Relaxed structures from a DFT study of these cases:
- bis(cyclopentadienyl)dihydridomolybdenum adsorbed on amorphous TiO2 with 4.1 OH per nm²
- the reaction O-H* + MoCp2H2 → O-MoH(C5H5)2* + H2 (MoCp2H2 = bis(cyclopentadienyl)dihydridomolybdenum) on amorphous TiO2 with 4.1 OH per nm²
- the reaction O-H* + MoCp2H2 → O-MoH2(C5H5)* + CpH (MoCp2H2 = bis(cyclopentadienyl)dihydridomolybdenum) on amorphous TiO2 with 4.1 OH per nm²
- the reaction MoCp2H2 → MoH(C5H5)2* + H* (MoCp2H2 = bis(cyclopentadienyl)dihydridomolybdenum) on amorphous TiO2 with 4.1 OH per nm²

They can include metastable forms and reference structures, such as a clean host or a free molecule. Learned potentials proposed many of the starting structures, and made any amorphous part.

A slab (H6O75Ti36), relaxed in r2SCAN+rVV10 with the first 47 atoms held:
117
Lattice="13 0 0 -6.5 11.2583 0 0 0 32.5" pbc="T T F"
O 7.145 3.862 6
O -3.152 5.491 6.403
O 4.19 3.112 6.476
O 3.922 0.177 6.751
Ti 8.773 4.061 6.781
O -2.293 8.465 6.923
O 9.6 2.466 7.042
Ti 5.65 3.967 7.07
Ti -2.344 6.75 7.476
Ti 3.905 1.723 7.724
O 5.365 5.664 7.66
Ti -2.189 10.043 7.885
O -0.652 6.258 7.987
Ti 9.406 1.253 8.396
O 8.118 4.448 8.43
O 4.618 8.38 8.356
O 4.009 11.092 8.418
O 5.609 2.754 8.466
O 7.615 0.843 8.588
O 2.293 1.978 8.579
O -0.467 9.516 8.633
O -3.709 9.711 8.83
Ti 5.281 6.845 9.042
O 4.681 0.531 9.054
O -3.212 6.684 9.059
O 7.301 7.459 9.077
O 1.489 4.777 9.332
O 6.505 10.214 9.358
Ti 4.756 9.804 9.48
Ti 6.247 1.338 9.596
Ti 8.244 5.801 9.605
Ti 0.102 5.889 9.558
Ti -5.104 9.102 9.731
O 9.808 2.031 9.946
O 3.756 6.204 9.909
Ti 1.299 1.832 10.098
Ti 0.307 9.35 10.187
O 2.165 9.78 10.227
O -0.526 1.768 10.281
O 6.402 5.481 10.282
O 0.693 7.411 10.531
Ti 2.87 4.807 10.566
O -1.097 5.112 10.661
O 4.293 3.589 10.766
O 5.373 8.192 10.752
O -0.17 11.157 10.923
O 1.778 0.325 10.963
O 6.78 2.568 11.073
Ti 10.989 1.425 11.198
O 8.905 5.04 11.155
O 1.808 3.08 11.344
O -1.389 8.982 11.253
O 4.386 10.726 11.275
Ti 5.808 4.258 11.444
O -4.385 8.757 11.431
Ti -2.451 4.95 11.84
Ti 2.661 10.128 11.959
O 1.958 5.519 12.1
O 8.767 0.724 12.158
O 10.704 3.056 12.15
Ti 1.507 7.296 12.301
Ti -2.821 8.576 12.326
O 4.686 5.585 12.365
Ti 5.07 7.501 12.36
O 3.122 8.132 12.359
O 0.93 9.361 12.429
O -2.437 6.761 12.535
Ti -0.755 10.431 12.612
Ti 2.144 0.082 12.73
Ti 7.454 1.844 12.681
O -2.698 10.621 12.715
O 6.794 6.988 12.991
O 11.906 1.18 13.092
Ti 1.87 3.388 13.216
O 6.342 3.892 13.315
O 6.259 0.739 13.472
O 5.447 8.983 13.456
O 2.154 1.641 13.59
O -5.593 10.339 13.62
O -2.225 4.745 13.8
Ti -1.459 2.999 13.887
O 0.512 6.922 13.871
O -1.195 9.119 13.903
Ti 5.401 10.798 13.917
O 0.256 3.668 13.952
H 0.274 5.99 14.005
Ti 7.322 8.364 14.006
O 3.462 10.485 14.021
O 8.376 2.591 14.138
O -3.783 8.173 14.058
O 3.254 4.026 14.215
Ti 4.782 4.949 14.192
Ti -2.928 6.438 14.435
O 4.383 6.688 14.661
H 7.08 0.37 15.004
O 8.523 5.616 15.008
Ti 7.495 4.155 15.057
Ti -0.437 8.313 15.317
O 10.78 2.396 15.383
O 1.354 8.878 15.434
O 7.832 0.337 15.624
O -1.629 6.864 15.554
Ti 2.687 10.035 15.639
O 5.879 4.654 15.682
O 6.724 8.137 15.693
O 5.773 11.102 15.664
Ti 9.056 1.864 15.807
Ti 5.018 7.562 16.143
H 6.284 10.422 16.127
O 3.96 8.98 16.435
O 8.178 3.205 16.542
O -0.982 9.293 16.732
O 9.809 0.332 16.83
H 10.78 0.313 16.874
H -0.493 9.971 17.204
H 5.376 5.647 17.527
O 5.005 6.536 17.617

A slab (H6O75Ti36), relaxed in r2SCAN+rVV10 with the first 47 atoms held:
117
Lattice="13 0 0 -6.5 11.2583 0 0 0 32.5" pbc="T T F"
O 7.145 3.862 6
O -3.152 5.491 6.403
O 4.19 3.112 6.476
O 3.922 0.177 6.751
Ti 8.773 4.061 6.781
O -2.293 8.465 6.923
O 9.6 2.466 7.042
Ti 5.65 3.967 7.07
Ti -2.344 6.75 7.476
Ti 3.905 1.723 7.724
O 5.365 5.664 7.66
Ti -2.189 10.043 7.885
O -0.652 6.258 7.987
Ti 9.406 1.253 8.396
O 8.118 4.448 8.43
O 4.618 8.38 8.356
O 4.009 11.092 8.418
O 5.609 2.754 8.466
O 7.615 0.843 8.588
O 2.293 1.978 8.579
O -0.467 9.516 8.633
O -3.709 9.711 8.83
Ti 5.281 6.845 9.042
O 4.681 0.531 9.054
O -3.212 6.684 9.059
O 7.301 7.459 9.077
O 1.489 4.777 9.332
O 6.505 10.214 9.358
Ti 4.756 9.804 9.48
Ti 6.247 1.338 9.596
Ti 8.244 5.801 9.605
Ti 0.101 5.889 9.558
Ti -5.105 9.102 9.731
O 9.809 2.031 9.945
O 3.756 6.204 9.909
Ti 1.299 1.832 10.098
Ti 0.307 9.35 10.187
O 2.165 9.78 10.227
O -0.526 1.768 10.281
O 6.402 5.481 10.282
O 0.693 7.411 10.531
Ti 2.87 4.807 10.566
O -1.097 5.112 10.661
O 4.293 3.589 10.766
O 5.373 8.192 10.752
O -0.17 11.157 10.923
O 1.778 0.325 10.963
O 6.781 2.569 11.065
Ti 10.988 1.426 11.198
O 8.908 5.041 11.156
O 1.808 3.078 11.346
O -1.388 8.982 11.258
O 4.388 10.727 11.276
Ti 5.809 4.256 11.444
O -4.384 8.758 11.43
Ti -2.449 4.951 11.842
Ti 2.657 10.142 11.958
O 1.961 5.522 12.099
O 8.763 0.733 12.154
O 10.706 3.056 12.153
Ti 1.511 7.296 12.299
Ti -2.824 8.576 12.328
O 4.691 5.587 12.369
Ti 5.063 7.502 12.358
O 3.124 8.133 12.358
O 0.931 9.364 12.43
O -2.436 6.762 12.536
Ti -0.752 10.43 12.612
Ti 2.14 0.07 12.728
Ti 7.447 1.859 12.684
O -2.699 10.617 12.72
O 6.79 6.982 13
O 11.908 1.178 13.093
Ti 1.871 3.373 13.219
O 6.353 3.873 13.304
O 6.259 0.743 13.47
O 5.441 8.971 13.472
O 2.143 1.625 13.593
O -5.6 10.325 13.615
O -2.213 4.749 13.801
Ti -1.457 2.998 13.891
O 0.511 6.92 13.867
O -1.187 9.125 13.912
Ti 5.407 10.792 13.911
O 0.26 3.663 13.958
H 0.277 5.987 13.998
Ti 7.316 8.35 14.019
O 3.459 10.487 14.008
O 8.383 2.59 14.139
O -3.784 8.173 14.06
O 3.259 4.002 14.211
Ti 4.777 4.949 14.196
Ti -2.921 6.44 14.437
O 4.342 6.668 14.683
H 7.088 0.369 14.987
O 8.538 5.619 15.007
Ti 7.498 4.163 15.061
Ti -0.432 8.308 15.319
O 10.783 2.397 15.389
O 1.368 8.871 15.428
O 7.832 0.33 15.618
O -1.623 6.869 15.565
Ti 2.69 10.035 15.622
O 5.894 4.69 15.657
O 6.719 8.12 15.71
O 5.771 11.092 15.66
Ti 9.056 1.864 15.804
H 6.255 10.39 16.121
Ti 5.014 7.54 16.158
O 3.981 8.972 16.409
O 8.181 3.202 16.542
O -0.955 9.291 16.747
O 9.81 0.322 16.825
H 10.782 0.306 16.858
H -0.497 10.057 17.102
O 4.962 6.612 17.7
H 4.507 6.858 18.509

A slab (C10H16MoO75Ti36), relaxed in r2SCAN+rVV10 with the first 47 atoms held:
138
Lattice="13 0 0 -6.5 11.2583 0 0 0 32.5" pbc="T T F"
O 7.145 3.862 6
O -3.152 5.491 6.403
O 4.19 3.112 6.476
O 3.922 0.177 6.751
Ti 8.773 4.061 6.781
O -2.293 8.465 6.923
O 9.6 2.466 7.042
Ti 5.65 3.967 7.07
Ti -2.344 6.75 7.476
Ti 3.905 1.723 7.724
O 5.365 5.664 7.66
Ti -2.189 10.043 7.885
O -0.652 6.258 7.987
Ti 9.406 1.253 8.396
O 8.118 4.448 8.43
O 4.618 8.38 8.356
O 4.009 11.092 8.418
O 5.609 2.754 8.466
O 7.615 0.843 8.588
O 2.293 1.978 8.579
O -0.467 9.516 8.633
O -3.709 9.711 8.83
Ti 5.281 6.845 9.042
O 4.681 0.531 9.054
O -3.212 6.684 9.059
O 7.301 7.459 9.077
O 1.489 4.777 9.332
O 6.505 10.214 9.358
Ti 4.756 9.804 9.48
Ti 6.247 1.338 9.596
Ti 8.244 5.801 9.605
Ti 0.101 5.889 9.558
Ti -5.105 9.102 9.731
O 9.809 2.031 9.945
O 3.756 6.204 9.909
Ti 1.299 1.832 10.098
Ti 0.307 9.35 10.187
O 2.165 9.78 10.227
O -0.526 1.768 10.281
O 6.402 5.481 10.282
O 0.693 7.411 10.531
Ti 2.87 4.807 10.566
O -1.097 5.112 10.661
O 4.293 3.589 10.766
O 5.373 8.192 10.752
O -0.17 11.157 10.923
O 1.778 0.325 10.963
O 6.781 2.569 11.079
Ti 10.987 1.422 11.197
O 8.905 5.039 11.156
O -1.396 8.988 11.243
O 1.81 3.077 11.346
O 4.388 10.723 11.277
Ti 5.807 4.259 11.445
O -4.383 8.772 11.437
Ti -2.45 4.956 11.84
Ti 2.664 10.111 11.959
O 10.716 3.057 12.146
O 1.962 5.511 12.103
O 8.775 0.719 12.163
Ti 1.494 7.288 12.31
Ti -2.81 8.579 12.336
O 4.683 5.58 12.373
Ti 5.056 7.5 12.354
O 3.121 8.131 12.366
O 0.933 9.361 12.431
O -2.432 6.762 12.532
Ti -0.754 10.418 12.62
Ti 2.131 0.075 12.724
Ti 7.465 1.837 12.678
O -2.706 10.651 12.707
O 6.783 6.983 12.995
O 11.899 1.174 13.099
Ti 1.873 3.386 13.214
O 6.344 3.898 13.323
O 6.271 0.733 13.484
O 5.437 8.98 13.452
O 2.133 1.636 13.595
O -5.606 10.334 13.621
O -2.226 4.742 13.802
O 0.496 6.928 13.849
Ti -1.452 3.001 13.881
O -1.234 9.116 13.861
Ti 5.382 10.791 13.922
O 0.262 3.668 13.957
H 0.274 5.997 14.009
Ti 7.317 8.366 13.994
O 3.458 10.473 14.038
O 8.396 2.604 14.126
O -3.8 8.154 14.056
O 3.267 4.001 14.221
Ti 4.785 4.94 14.197
Ti -2.921 6.434 14.441
O 4.368 6.673 14.682
H 7.123 0.38 14.939
O 8.527 5.616 15.045
H 4.104 0.606 15.102
Ti 7.499 4.154 15.057
O 10.806 2.401 15.393
Ti -0.515 8.402 15.396
O 1.319 8.904 15.509
O 7.855 0.357 15.587
O -1.668 6.863 15.594
O 5.883 4.643 15.693
O 6.708 8.155 15.69
Ti 2.665 10.031 15.664
O 5.788 11.086 15.677
Ti 9.079 1.868 15.792
Ti 5.006 7.568 16.143
H -3.538 9.759 16.118
H 6.307 10.369 16.075
C 3.964 0.755 16.16
H 1.735 0.944 16.361
O 8.181 3.19 16.542
O 3.95 8.975 16.468
O -1.205 9.383 16.62
O 9.813 0.341 16.841
C 2.706 0.91 16.83
H 10.785 0.301 16.861
H 6.057 0.755 16.945
H -4.42 7.665 17.002
C 5.003 0.891 17.128
H 5.411 5.649 17.466
O 5.06 6.539 17.624
Mo -2.845 10.242 17.556
C -4.012 8.234 17.821
H -2.016 7.342 18.097
C 3 1.099 18.207
H 7.32 9.653 18.289
C 4.419 1.09 18.383
C -2.764 8.037 18.444
C -4.673 9.317 18.479
H 2.271 1.252 18.986
H 4.946 1.182 19.32
C -2.596 8.982 19.481
C -3.795 9.772 19.516
H -1.75 9.061 20.144
H -4.013 10.538 20.241

A slab (C10H16MoO75Ti36), relaxed in r2SCAN+rVV10 with the first 47 atoms held:
138
Lattice="13 0 0 -6.5 11.2583 0 0 0 32.5" pbc="T T F"
O 7.145 3.862 6
O -3.152 5.491 6.403
O 4.19 3.112 6.476
O 3.922 0.177 6.751
Ti 8.773 4.061 6.781
O -2.293 8.465 6.923
O 9.6 2.466 7.042
Ti 5.65 3.967 7.069
Ti -2.344 6.75 7.476
Ti 3.905 1.723 7.724
O 5.365 5.664 7.66
Ti -2.189 10.043 7.885
O -0.652 6.258 7.987
Ti 9.406 1.253 8.396
O 8.118 4.448 8.43
O 4.618 8.38 8.356
O 4.009 11.092 8.418
O 5.609 2.754 8.466
O 7.615 0.843 8.588
O 2.293 1.978 8.579
O -0.467 9.516 8.633
O -3.709 9.711 8.83
Ti 5.281 6.845 9.042
O 4.681 0.531 9.054
O -3.212 6.684 9.059
O 7.301 7.459 9.077
O 1.489 4.777 9.332
O 6.505 10.214 9.358
Ti 4.756 9.804 9.48
Ti 6.247 1.338 9.596
Ti 8.244 5.801 9.605
Ti 0.102 5.889 9.558
Ti -5.104 9.102 9.731
O 9.808 2.031 9.945
O 3.756 6.204 9.909
Ti 1.299 1.832 10.098
Ti 0.307 9.35 10.187
O 2.165 9.78 10.227
O -0.526 1.768 10.281
O 6.402 5.481 10.282
O 0.693 7.411 10.531
Ti 2.87 4.807 10.566
O -1.097 5.112 10.661
O 4.293 3.589 10.766
O 5.373 8.192 10.752
O -0.17 11.157 10.923
O 1.778 0.325 10.963
O 6.778 2.568 11.079
Ti 10.989 1.424 11.196
O 8.906 5.041 11.155
O -1.393 8.983 11.248
O 1.808 3.082 11.34
O 4.388 10.724 11.275
Ti 5.807 4.259 11.446
O -4.388 8.754 11.433
Ti -2.451 4.955 11.841
Ti 2.665 10.115 11.959
O 10.71 3.057 12.148
O 1.962 5.509 12.106
O 8.766 0.713 12.163
Ti 1.496 7.291 12.307
Ti -2.815 8.572 12.325
O 4.68 5.579 12.374
Ti 5.061 7.497 12.354
O 3.122 8.126 12.367
O 0.933 9.356 12.432
O -2.435 6.761 12.537
Ti -0.757 10.417 12.624
Ti 2.137 0.09 12.726
Ti 7.451 1.827 12.679
O -2.71 10.635 12.702
O 6.789 6.971 12.984
O 11.91 1.18 13.087
Ti 1.875 3.407 13.209
O 6.34 3.894 13.324
O 6.25 0.736 13.485
O 5.452 8.973 13.453
O 2.149 1.656 13.578
O -5.597 10.338 13.62
O -2.216 4.744 13.801
Ti -1.449 3.003 13.879
O 0.491 6.922 13.85
O -1.221 9.131 13.89
Ti 5.407 10.798 13.913
O 0.265 3.676 13.952
H 0.251 5.992 13.991
Ti 7.318 8.354 13.984
O 3.481 10.477 14.023
O 8.386 2.589 14.124
O -3.792 8.169 14.059
O 3.265 4.014 14.234
Ti 4.787 4.945 14.201
Ti -2.925 6.433 14.449
O 4.392 6.68 14.688
H 7.085 0.343 15.015
O 8.52 5.591 15.028
Ti 7.495 4.136 15.056
H -3.039 10.082 15.158
O 10.796 2.404 15.383
Ti -0.452 8.368 15.378
O 1.393 8.854 15.479
O 7.864 0.324 15.601
H 4.176 1.365 15.593
O -1.673 6.877 15.583
Ti 2.7 10.021 15.645
O 5.872 4.609 15.7
O 6.748 8.126 15.686
O 5.792 11.136 15.656
Ti 9.078 1.851 15.783
C -3.335 10.684 16.002
Ti 5.038 7.578 16.147
H 6.432 10.557 16.095
C 3.611 0.737 16.264
O 8.171 3.16 16.544
O 3.986 8.988 16.473
O -1.021 9.384 16.636
O 9.825 0.336 16.836
H 10.798 0.307 16.862
C -4.087 10.206 17.099
H -4.538 9.229 17.174
H 5.443 5.648 17.424
C 3.101 1.095 17.555
O 5.067 6.523 17.612
H 6.935 1.313 17.917
Mo -1.966 10.656 17.932
H 3.201 2.064 18.014
C -4.134 11.246 18.084
H 1.005 9.977 18.25
H -2.528 9.194 18.503
C 6.428 0.624 18.572
C 0.254 10.532 18.789
H -4.681 11.216 19.012
C 5.301 0.921 19.407
H 4.857 1.895 19.525
C -0.657 9.969 19.714
H -0.657 8.95 20.062
C -1.572 10.996 20.116
H -2.338 10.904 20.868

A slab (C10H18MoO75Ti36), relaxed in r2SCAN+rVV10 with the first 47 atoms held:
140
Lattice="13 0 0 -6.5 11.2583 0 0 0 32.5" pbc="T T F"
O 7.145 3.862 6
O -3.152 5.491 6.403
O 4.19 3.112 6.476
O 3.922 0.177 6.751
Ti 8.773 4.061 6.781
O -2.293 8.465 6.923
O 9.6 2.466 7.042
Ti 5.65 3.967 7.07
Ti -2.344 6.75 7.476
Ti 3.905 1.723 7.724
O 5.365 5.664 7.66
Ti -2.189 10.043 7.885
O -0.652 6.258 7.987
Ti 9.406 1.253 8.396
O 8.118 4.448 8.43
O 4.618 8.38 8.356
O 4.009 11.092 8.418
O 5.609 2.754 8.466
O 7.615 0.843 8.588
O 2.293 1.978 8.579
O -0.467 9.516 8.633
O -3.709 9.711 8.83
Ti 5.281 6.845 9.042
O 4.681 0.531 9.054
O -3.212 6.684 9.059
O 7.301 7.459 9.077
O 1.489 4.777 9.332
O 6.505 10.214 9.358
Ti 4.756 9.804 9.48
Ti 6.247 1.338 9.596
Ti 8.244 5.801 9.605
Ti 0.101 5.889 9.558
Ti -5.105 9.102 9.731
O 9.809 2.031 9.945
O 3.756 6.204 9.909
Ti 1.299 1.832 10.098
Ti 0.307 9.35 10.187
O 2.165 9.78 10.227
O -0.526 1.768 10.281
O 6.402 5.481 10.282
O 0.693 7.411 10.531
Ti 2.87 4.807 10.566
O -1.097 5.112 10.661
O 4.293 3.589 10.766
O 5.373 8.192 10.752
O -0.17 11.157 10.923
O 1.778 0.325 10.963
O 6.78 2.563 11.076
Ti 10.99 1.423 11.199
O 8.899 5.037 11.154
O -1.396 8.991 11.249
O 1.806 3.087 11.332
O 4.386 10.722 11.276
Ti 5.809 4.259 11.444
O -4.384 8.784 11.437
Ti -2.455 4.953 11.835
Ti 2.666 10.118 11.959
O 10.697 3.057 12.144
O 1.961 5.51 12.108
O 8.763 0.714 12.168
Ti 1.502 7.293 12.303
Ti -2.819 8.58 12.334
O 4.69 5.582 12.37
Ti 5.075 7.502 12.364
O 3.119 8.135 12.364
O 0.927 9.362 12.428
O -2.45 6.765 12.524
Ti -0.755 10.437 12.608
Ti 2.133 0.065 12.724
Ti 7.455 1.841 12.687
O -2.696 10.637 12.729
O 6.803 6.985 12.973
O 11.9 1.185 13.09
Ti 1.862 3.405 13.198
O 6.347 3.888 13.316
O 6.252 0.741 13.479
O 2.118 1.642 13.55
O 5.441 8.956 13.495
O -5.612 10.335 13.624
O -2.214 4.753 13.787
O 0.488 6.914 13.846
Ti -1.461 3.001 13.877
O -1.209 9.101 13.879
Ti 5.414 10.801 13.936
O 0.257 3.67 13.957
H 0.246 5.984 13.984
Ti 7.311 8.348 14.019
O 3.481 10.488 14.047
O 8.388 2.593 14.135
O -3.788 8.171 14.065
O 3.263 3.992 14.205
Ti 4.78 4.936 14.193
Ti -2.925 6.44 14.434
O 4.354 6.662 14.672
O 8.535 5.6 15.022
H 7.068 0.356 15.055
Ti 7.498 4.147 15.06
Ti -0.454 8.352 15.322
O 10.789 2.434 15.392
O 1.35 8.865 15.428
H 3.563 1.403 15.454
O 7.854 0.34 15.629
O -1.64 6.871 15.559
O 5.875 4.632 15.686
O 6.734 8.016 15.689
Ti 2.68 10.029 15.651
O 5.833 11.163 15.653
Ti 9.071 1.862 15.802
H 0.975 1.913 16.001
Ti 5.003 7.552 16.138
H -6.278 11.073 16.067
C 3.163 1.661 16.42
O 3.962 8.984 16.442
O 8.173 3.188 16.546
H -3.844 10.542 16.464
C 1.782 1.886 16.714
O -1.035 9.371 16.662
O 9.862 0.34 16.806
H 10.836 0.306 16.789
H -1.865 9.832 16.897
H -4.617 8.37 17.428
H 5.337 5.629 17.488
C 3.918 1.868 17.598
O 4.971 6.518 17.612
H 4.989 1.77 17.683
H 6.22 9.916 17.782
Mo 2.425 0.081 17.948
C 1.705 2.21 18.104
H -2.472 10.879 18.08
C -4.735 9.111 18.202
C 7.135 9.966 18.351
C 3.028 2.19 18.649
H 0.806 2.465 18.642
C -3.811 9.397 19.233
H -2.857 8.915 19.37
C -5.614 10.796 19.489
H 3.306 2.407 19.668
H 0.209 0.272 19.895
C -4.335 10.448 20.031
H -3.867 10.875 20.903
